Relaxed point defects in Zn2InLiSe4 (Pmn21)

Each is one defect in a periodic cell, named by the atoms that it adds and removes. Nearby atoms may have rearranged, and its site needn't be the most stable one. Unless it was free, the lattice is the bulk crystal's, which may come from another functional.

Na in place of one Zn atom (In6Li6NaSe24Zn11, charge +1), loosely relaxed in r2SCAN:
48
Lattice="0 7.1087 -6.7179 8.172 0 -6.7179 -8.172 -7.1087 -6.7179" pbc="T T T"
Se 2.016 1.179 -17.578
Se -0.115 -2.329 -17.491
Zn -2.191 -1.151 -16.831
Se 0.368 -5.508 -14.278
Se 2.017 -1.182 -14.291
Se -2.126 -1.01 -14.335
Se 0.144 2.318 -14.168
Se 4.105 2.319 -14.186
Zn 2.132 1.098 -13.428
Zn -1.907 1.411 -13.382
In 3.911 4.76 -13.358
Li -0.034 -2.032 -13.332
In -3.582 -2.784 -13.222
Na -4.672 0.357 -12.898
Se -2.141 -5.995 -11.029
Se 2.053 1.126 -10.963
Se 6.037 1.115 -10.982
Se -2.15 1.192 -10.955
Se -0.114 -2.324 -10.892
Se 4.003 -2.312 -10.831
Se -4.185 -2.188 -10.839
Se 3.881 4.871 -10.737
Li 4.048 2.426 -10.177
Li -4.063 -4.64 -10.106
Zn 1.963 -1.157 -10.114
Zn -2.07 -1.087 -10.05
In -0.019 2.414 -10.101
In -0.065 -4.785 -10.03
Zn -6.345 -1.018 -9.988
Li -4.181 2.418 -9.975
Se 1.42 6.572 -7.797
Se -3.822 -4.645 -7.674
Se 1.887 -1.112 -7.653
Se 6.055 -1.33 -7.626
Se -1.966 -0.981 -7.625
Se 4.219 2.11 -7.64
Se 0.064 2.454 -7.499
Li -0.072 -2.374 -6.786
Zn 2.01 1.154 -6.821
In -3.991 -2.312 -6.703
Zn 6.254 0.881 -6.741
Zn -1.971 1.271 -6.717
Li -0.067 4.819 -6.625
Se 2.144 1.257 -4.399
Se -0.12 -2.262 -4.273
Zn 1.817 -0.968 -3.501
Zn -2.143 -1.176 -3.375
In -0.005 2.262 -3.413
